Relaxed surfaces of RbCO2F (P21/m)

Miller indices refer to the conventional cell with roughly a = 4.8 Å, b = 5.8 Å, c = 7.3 Å, beta = 107.3°. A slab's termination, or an adsorbate's site, needn't be the most stable one. Unless it was free, the lattice is the bulk crystal's, which may come from another functional.

A (11-1) slab (8 C, 8 F, 16 O and 8 Rb atoms), relaxed in r2SCAN:
40
Lattice="7.2595 0 0 1.6674 7.2044 0 0 0 28.1366" pbc="T T F"
O 6.201 6.202 7.977
F 1.139 1.33 8.314
O 2.806 2.823 8.395
Rb 5.585 1.621 8.699
C 6.595 5.418 8.814
C 2.394 1.794 8.9
Rb 3.404 5.559 9.074
O 6.233 4.351 9.285
F 7.842 5.904 9.484
O 2.793 1.026 9.768
O 6.204 1.623 11.455
F 2.826 3.937 11.652
O 4.409 5.505 11.833
Rb 7.253 4.305 12.077
C 6.587 0.865 12.331
C 4.021 4.465 12.34
Rb 3.359 1.031 12.559
O 7.879 7.012 12.808
F 0.528 1.378 13.01
O 4.384 3.733 13.244
O 7.878 4.25 14.892
F 4.475 6.605 15.127
O 4.383 0.971 15.329
Rb 1.644 6.952 15.578
C 0.981 3.518 15.796
C 5.675 7.118 15.806
Rb 5.008 3.678 16.06
O 0.594 2.478 16.304
F 2.176 4.045 16.485
O 6.058 6.36 16.682
O 2.209 6.957 18.368
F 4.42 2.078 18.652
O 6.029 3.632 18.851
Rb 1.599 2.424 19.063
C 2.608 6.189 19.237
C 5.667 2.565 19.322
Rb 6.677 6.362 19.438
O 2.196 5.16 19.742
F 3.863 6.653 19.823
O 6.061 1.781 20.16

A (001) slab (4 C, 4 F, 8 O and 4 Rb atoms), relaxed in r2SCAN:
20
Lattice="4.6852 0 0 0 5.7213 0 0 0 26.7996" pbc="T T F"
O 0.225 0.293 8.013
O 0.225 2.568 8.013
C 0.588 1.43 8.233
Rb 2.616 4.291 8.263
F 1.901 1.43 8.995
F 3.177 4.291 11.04
Rb 2.417 1.43 11.843
C 4.441 4.291 11.823
O 0.126 3.157 12.07
O 0.126 5.424 12.07
O 2.94 0.297 14.73
O 2.94 2.564 14.73
C 3.31 1.43 14.977
Rb 0.649 4.291 14.956
F 4.574 1.43 15.759
F 1.165 4.291 17.805
Rb 0.45 1.43 18.536
C 2.478 4.291 18.567
O 2.84 3.153 18.787
O 2.84 5.429 18.787

A (110) slab (8 C, 8 F, 16 O and 8 Rb atoms), relaxed in r2SCAN:
40
Lattice="7.3948 0 0 1.3315 6.9763 0 0 0 29.6676" pbc="T T F"
F 1.957 5.99 8.517
C 1.315 0.154 9.131
O 0.629 1.163 9.095
Rb 5.282 0.12 9.167
O 4.601 2.935 9.542
O 3.753 6.828 9.556
Rb 1.767 3.591 10.069
C 5.213 3.734 10.217
O 6.282 4.31 10.228
F 4.389 4.124 11.45
F 1.207 6.131 11.369
O 5.526 0.386 12.012
C 7.924 6.902 12.401
Rb 4.028 6.803 12.525
O 1.431 2.7 12.776
O 8.572 6.959 13.432
Rb 5.976 2.865 13.578
C 2.065 2.775 13.815
O 3.173 2.449 14.202
F 5.767 5.488 14.769
F 1.27 3.396 14.898
O 3.864 6.435 15.465
C 4.972 6.108 15.853
Rb 8.456 6.019 16.09
O 5.86 1.925 16.235
O 5.607 6.184 16.891
Rb 3.009 2.081 17.143
C 6.508 1.981 17.267
O 7.575 1.521 17.656
F 2.649 4.76 18.218
F 5.83 2.753 18.298
O 8.15 4.574 19.44
C 1.824 5.15 19.45
Rb 5.27 5.293 19.599
O 3.285 2.056 20.112
O 2.436 5.949 20.126
Rb 0.424 1.787 20.501
C 4.391 1.753 20.537
O 5.077 0.745 20.573
F 5.08 2.894 21.151

A (001) slab (4 C, 4 F, 8 O and 4 Rb atoms), relaxed in r2SCAN:
20
Lattice="4.6852 0 0 0 5.7213 0 0 0 27.5132" pbc="T T F"
F 0.681 4.291 7.973
C 1.894 4.291 8.754
Rb 4.568 1.43 8.858
O 2.28 3.16 9.022
O 2.28 5.422 9.022
O 0.372 0.298 11.686
O 0.372 2.562 11.686
Rb 2.762 4.291 11.865
C 0.738 1.43 11.957
F 1.954 1.43 12.786
F 3.214 4.291 14.727
Rb 2.405 1.43 15.648
C 4.429 4.291 15.556
O 0.11 3.159 15.827
O 0.11 5.423 15.827
O 2.888 0.299 18.491
O 2.888 2.562 18.491
Rb 0.599 4.291 18.655
C 3.273 1.43 18.759
F 4.486 1.43 19.54

A (21-2) slab (12 C, 12 F, 24 O and 12 Rb atoms), relaxed in r2SCAN:
60
Lattice="7.2595 0 0 1.6674 12.2516 0 0 0 28.4594" pbc="T T F"
O 6.654 11.648 7.876
C 7.083 10.696 8.499
O 6.713 9.575 8.79
Rb 3.955 10.592 8.829
F 1.535 1.305 8.904
F 8.422 11.004 9.116
Rb 5.983 1.673 9.359
O 3.142 2.781 9.389
C 2.774 1.638 9.594
O 3.21 0.68 10.225
F 3.067 8.317 10.373
O 5.99 6.293 10.673
O 6.374 4.066 10.848
Rb 3.368 5.155 10.929
C 6.581 5.264 10.938
Rb 7.557 8.581 11.353
O 4.599 9.504 11.521
F 7.906 5.54 11.561
C 3.861 8.542 11.638
O 6.492 0.845 11.985
O 3.567 7.714 12.474
C 8.433 12.116 12.653
O 7.96 11 12.817
F 2.982 2.853 12.899
Rb 5.159 12.098 12.928
F 0.679 0.088 13.505
Rb 7.428 3.171 13.54
O 4.504 4.367 13.525
C 4.191 3.198 13.68
O 7.63 7.802 14.176
O 4.632 2.236 14.283
C 8.071 6.839 14.779
O 7.758 5.67 14.935
Rb 4.834 6.867 14.919
F 4.323 9.949 14.954
Rb 1.511 10.191 15.532
F 2.02 7.185 15.561
O 5.969 11.289 15.642
C 5.497 10.173 15.807
O 1.436 2.324 15.985
O 5.769 9.192 16.475
C 1.141 1.495 16.821
O 0.403 0.534 16.939
F 4.355 4.498 16.898
Rb 4.705 1.456 17.106
C 5.681 4.774 17.521
Rb 1.634 4.883 17.53
O 5.888 5.972 17.611
O 6.272 3.745 17.787
F 1.935 1.721 18.087
O 1.792 9.357 18.235
C 2.229 8.399 18.865
O 1.86 7.257 19.07
Rb 6.279 8.365 19.1
F 5.507 11.285 19.343
F 3.467 8.733 19.555
Rb 2.714 11.697 19.63
O 5.549 0.463 19.67
C 6.847 11.593 19.961
O 7.275 10.641 20.584

A (21-2) slab (18 C, 18 F, 36 O and 18 Rb atoms), relaxed in r2SCAN:
90
Lattice="7.2595 0 0 1.6674 12.2516 0 0 0 34.5933" pbc="T T F"
O 6.586 11.668 7.872
C 7.019 10.707 8.477
O 6.656 9.581 8.755
Rb 3.899 10.61 8.861
F 1.485 1.323 8.967
F 8.367 11.01 9.091
Rb 5.936 1.665 9.375
O 3.1 2.797 9.434
C 2.735 1.654 9.639
O 3.181 0.692 10.258
O 6.011 6.295 10.507
F 3.061 8.327 10.46
O 6.339 4.074 10.813
C 6.573 5.271 10.842
Rb 3.374 5.201 10.927
Rb 7.531 8.581 11.308
F 7.888 5.55 11.483
O 4.624 9.553 11.521
C 3.933 8.561 11.673
O 6.425 0.834 12.031
O 3.739 7.704 12.508
C 8.477 12.105 12.645
O 8.103 10.951 12.781
F 2.918 2.932 12.914
Rb 5.235 12.099 12.937
F 0.74 0.142 13.454
Rb 7.358 3.199 13.481
O 4.492 4.401 13.52
C 4.127 3.25 13.701
O 7.757 7.754 14.103
O 4.519 2.288 14.337
C 8.165 6.788 14.723
O 7.813 5.631 14.892
Rb 4.952 6.865 14.99
F 4.554 9.938 14.953
F 2.114 7.105 15.511
Rb 1.727 10.086 15.463
O 6.207 11.301 15.587
C 5.748 10.185 15.782
O 0.669 2.361 16.161
O 6.039 9.215 16.457
C 1.067 1.391 16.786
O 0.712 0.235 16.94
Rb 5.09 1.465 17.047
F 4.409 4.549 17.005
Rb 1.579 4.794 17.546
F 2.26 1.71 17.588
O 5.958 6.024 17.653
C 5.603 4.868 17.808
O 2.298 9.295 18.136
O 6.001 3.898 18.432
C 2.589 8.325 18.811
O 2.13 7.21 19.006
Rb 6.61 8.425 19.131
F 6.223 11.405 19.082
F 3.784 8.572 19.64
Rb 3.385 11.645 19.603
O 6.116 0.628 19.701
C 7.431 11.723 19.87
O 2.151 3.971 20.256
O 7.84 10.757 20.49
C 2.542 3.009 20.893
O 2.178 1.858 21.073
Rb 6.571 3.06 21.112
F 5.93 6.116 21.14
F 3.752 3.327 21.679
Rb 3.102 6.411 21.657
O 7.494 7.56 21.812
C 7.12 6.406 21.948
O 4.599 10.807 22.085
O 7.504 5.424 22.562
C 4.404 9.95 22.92
F 6.041 0.709 23.11
O 3.713 8.957 23.072
Rb 8.066 9.93 23.285
Rb 3.296 1.058 23.666
C 7.356 0.988 23.752
O 0.331 2.185 23.78
F 5.276 10.184 24.134
O 2.326 12.216 24.086
O 3.489 5.567 24.336
C 3.934 4.605 24.954
O 3.57 3.462 25.159
Rb 0.734 4.594 25.218
F 7.23 7.501 25.502
F 5.184 4.936 25.626
Rb 4.438 7.901 25.732
O 1.681 8.93 25.838
C 1.318 7.804 26.117
O 1.751 6.842 26.721

A (11-2) slab (8 C, 8 F, 16 O and 8 Rb atoms), relaxed in r2SCAN:
40
Lattice="7.3948 0 0 2.7895 8.8121 0 0 0 26.819" pbc="T T F"
O 7.361 3.816 7.989
Rb 4.595 4.528 8.544
C 8.014 4.697 8.522
F 7.226 5.886 8.804
O 1.778 4.81 8.912
O 4.039 1.729 9.43
F 5.908 0.562 9.803
C 5.143 1.786 9.946
Rb 1.234 1.997 10.044
O 5.782 2.653 10.535
O 4.359 6.253 10.725
Rb 8.891 6.862 11.113
C 5.023 7.081 11.328
F 4.294 8.349 11.49
O 6.121 7.115 11.855
O 8.445 4.014 12.172
F 2.933 2.847 12.477
C 2.149 4.084 12.698
Rb 5.638 4.26 12.875
O 2.781 4.914 13.326
O 8.862 8.525 13.493
Rb 3.215 0.367 13.944
C 6.704 0.542 14.121
F 5.92 1.779 14.342
O 0.408 0.613 14.647
O 5.521 6.324 14.964
F 7.348 5.09 15.329
C 6.619 6.358 15.491
Rb 2.751 6.577 15.706
O 7.283 7.186 16.094
O 3.071 1.974 16.284
Rb 7.619 2.629 16.775
C 3.71 2.841 16.873
F 2.945 4.065 17.016
O 4.814 2.898 17.389
O 9.864 8.629 17.907
F 4.417 7.553 18.015
Rb 4.258 0.099 18.275
C 3.629 8.741 18.297
O 1.492 0.811 18.83

A (11-2) slab (8 C, 8 F, 16 O and 8 Rb atoms), relaxed in r2SCAN:
40
Lattice="7.3948 0 0 2.7895 8.8121 0 0 0 26.7256" pbc="T T F"
F 3.471 2.781 8.085
O 1.385 3.312 8.746
C 2.518 3.746 8.739
Rb 5.976 4.137 8.772
O 3.121 4.732 9.125
O 8.628 8.52 9.339
Rb 3.069 0.552 9.793
C 6.545 0.482 9.945
F 5.823 1.777 10.234
O 0.275 0.505 10.416
O 5.597 6.461 10.49
F 7.339 5.209 11.128
C 6.605 6.5 11.181
Rb 2.681 6.518 11.301
O 7.179 7.317 11.87
O 3.074 2.119 12.131
Rb 7.61 2.647 12.505
C 3.722 2.962 12.73
F 2.931 4.181 12.979
O 4.843 3.045 13.2
O 9.895 8.522 13.525
F 4.411 7.386 13.747
C 3.62 8.605 13.996
Rb 4.338 0.108 14.221
O 1.479 0.636 14.595
O 7.559 4.249 14.855
Rb 4.662 5.049 15.424
C 8.133 5.067 15.545
F 7.398 6.357 15.597
O 1.746 5.105 16.236
O 4.278 2.249 16.31
F 6.125 0.978 16.491
C 5.403 2.273 16.78
Rb 1.484 2.202 16.932
O 6.11 3.046 17.387
O 4.222 6.834 17.601
Rb 8.761 7.43 17.953
C 4.824 7.82 17.987
O 5.958 8.255 17.98
F 3.871 8.786 18.641

A (12-2) slab (10 C, 10 F, 20 O and 10 Rb atoms), relaxed in r2SCAN with the first 22 atoms held:
50
Lattice="9.12 0 0 3.3717 9.3538 0 0 0 28.211" pbc="T T F"
Rb 9.309 2.334 11.886
Rb 4.83 3.138 12.062
O 6.584 0.863 12.213
O 5.054 9.152 12.178
F 10.231 8.094 12.858
C 7.183 0.17 13.019
C 5.877 9.332 13.06
F 2.829 1.409 13.222
O 8.005 0.351 13.901
O 6.475 8.64 13.866
Rb 8.23 6.364 14.017
Rb 3.75 7.168 14.194
O 9.723 3.828 14.31
O 5.505 4.893 14.345
F 5.779 2.77 14.989
C 10.545 4.009 15.192
C 6.103 4.2 15.151
F 10.869 5.439 15.353
O 2.024 3.316 15.998
O 6.925 4.381 16.033
Rb 3.778 1.04 16.149
Rb 8.419 1.845 16.325
F 6.562 9.189 8.698
C 2.75 1.047 9.515
O 1.551 1.196 9.453
Rb 4.691 7.485 9.818
O 6.22 5.075 10.008
O 3.719 1.547 10.055
Rb 8.944 8.556 10.075
O 11.094 6.756 10.168
C 6.929 5.208 10.98
C 2.23 5.933 11.043
F 7.245 6.676 11.226
F 10.244 5.114 11.382
O 3.246 5.673 11.687
O 7.428 4.511 11.843
O 4.552 9.021 16.368
O 8.734 7.86 16.524
F 10.856 8.419 16.829
F 4.735 6.857 16.985
C 9.75 7.6 17.168
C 5.051 8.324 17.231
O 10.006 6.776 18.043
Rb 3.036 4.976 18.136
O 4.889 2.631 18.156
O 5.76 8.458 18.203
Rb 7.289 6.047 18.393
C 5.858 3.131 18.696
O 7.057 2.983 18.758
F 5.418 4.343 19.513

A (10-1) slab (6 C, 6 F, 12 O and 6 Rb atoms), relaxed in r2SCAN:
30
Lattice="5.7213 0 0 0 7.2595 0 0 0 27.3861" pbc="T T F"
O 0.296 4.311 8.099
O 2.564 4.311 8.099
C 1.43 4.711 8.258
Rb 1.43 1.629 8.664
F 1.43 6.109 8.878
F 4.291 1.099 9.515
Rb 4.291 5.486 10.052
C 4.291 2.207 10.524
O 3.157 2.541 10.81
O 5.425 2.541 10.81
O 0.298 6.146 12.271
O 2.563 6.146 12.271
C 1.43 6.529 12.513
Rb 1.43 3.338 12.985
F 1.43 0.485 13.346
F 4.291 2.85 14.04
Rb 4.291 7.257 14.401
C 4.291 4.065 14.873
O 3.158 4.449 15.115
O 5.424 4.449 15.115
O 0.296 0.794 16.576
O 2.565 0.794 16.576
C 1.43 1.128 16.862
Rb 1.43 5.108 17.334
F 1.43 2.236 17.871
F 4.291 4.485 18.508
Rb 4.291 1.706 18.722
C 4.291 5.884 19.128
O 3.157 6.283 19.287
O 5.425 6.283 19.287

A (12-1) slab (10 C, 10 F, 20 O and 10 Rb atoms), relaxed in r2SCAN with the first 20 atoms held:
50
Lattice="7.2595 0 0 3.3349 10.4601 0 0 0 28.8683" pbc="T T F"
O 6.205 1.121 12.241
F 4.479 8.328 12.18
Rb 8.903 8.786 12.479
C 5.679 9.047 12.649
O 7.873 6.026 12.74
O 6.056 8.636 13.734
C 8.25 5.615 13.824
Rb 5.027 5.876 13.995
O 4.389 3.08 14.232
F 2.191 6.333 14.293
F 2.812 1.534 14.575
O 7.873 4.787 14.636
Rb 7.235 1.991 14.874
C 4.012 2.252 15.044
O 9.54 9.691 15.134
O 4.389 1.841 16.129
C 9.918 9.28 16.219
Rb 6.694 9.541 16.389
O 6.056 6.746 16.627
F 3.858 9.999 16.688
O 7.275 10.212 8.925
Rb 4.724 8.965 9.328
O 4.37 6.188 9.416
C 7.856 9.251 9.382
O 7.571 8.098 9.69
F 9.28 9.538 9.681
F 2.751 4.725 9.904
Rb 7.212 5.271 10.114
C 4.002 5.385 10.258
O 6.374 2.526 10.47
O 4.445 4.976 11.324
C 6.695 1.962 11.497
Rb 3.534 2.16 11.46
O 6.049 9.875 11.835
F 8 2.438 12.007
F 4.262 5.429 16.862
O 9.548 8.452 17.033
Rb 8.728 5.707 17.408
C 5.567 5.905 17.372
O 7.817 2.891 17.545
O 5.888 5.341 18.398
C 1 2.481 18.61
Rb 5.05 2.595 18.754
F 2.252 3.142 18.964
F 6.317 8.789 19.188
O 8.026 10.229 19.178
O 0.632 1.679 19.452
C 7.74 9.076 19.487
Rb 3.613 9.362 19.541
O 8.322 8.116 19.943

A (21-2) slab (12 C, 12 F, 24 O and 12 Rb atoms), relaxed in r2SCAN:
60
Lattice="7.2595 0 0 1.6674 12.2516 0 0 0 28.7097" pbc="T T F"
F 3.167 8.828 8.267
O 5.081 9.958 8.26
Rb 7.701 8.722 8.525
C 4.572 8.891 8.584
O 6.493 0.892 9.141
O 4.99 7.865 9.104
C 8.523 12.182 9.784
Rb 5.3 12.225 9.931
O 8.132 11.041 9.983
F 3.002 2.929 10.113
O 4.705 4.324 10.529
F 0.827 0.216 10.573
Rb 7.472 3.155 10.655
C 4.281 3.211 10.773
O 8.095 7.775 11.117
O 4.674 2.244 11.415
C 1.169 6.798 11.768
Rb 5.121 6.836 11.77
O 0.776 5.65 11.89
F 4.597 9.899 11.861
F 2.31 7.087 12.642
Rb 1.791 10.155 12.634
O 6.173 11.311 12.586
C 5.774 10.166 12.717
O 0.688 2.341 13.312
O 6.108 9.178 13.347
F 4.433 4.543 13.92
C 1.048 1.396 13.997
Rb 5.041 1.447 14.104
O 0.647 0.262 14.207
O 6.022 5.997 14.503
Rb 1.628 4.812 14.605
C 5.622 4.863 14.712
F 2.237 1.715 14.79
O 5.982 3.918 15.397
O 2.23 9.332 15.362
C 2.563 8.344 15.993
O 2.164 7.2 16.124
Rb 6.546 8.356 16.075
F 6.028 11.424 16.067
O 5.894 0.609 16.819
F 3.74 8.611 16.849
Rb 3.216 11.674 16.94
C 7.168 11.712 16.941
O 1.995 4.015 17.295
O 7.502 10.735 17.593
C 2.388 3.048 17.937
Rb 6.457 3.104 18.055
F 5.842 6.043 18.137
O 1.965 1.935 18.181
F 3.668 3.33 18.596
O 7.465 7.47 18.726
Rb 3.038 6.285 18.778
C 7.074 6.329 18.926
O 7.437 5.367 19.569
O 3.347 10.645 19.606
C 3.766 9.62 20.126
Rb 7.896 9.789 20.185
O 3.256 8.552 20.449
F 5.17 9.683 20.443
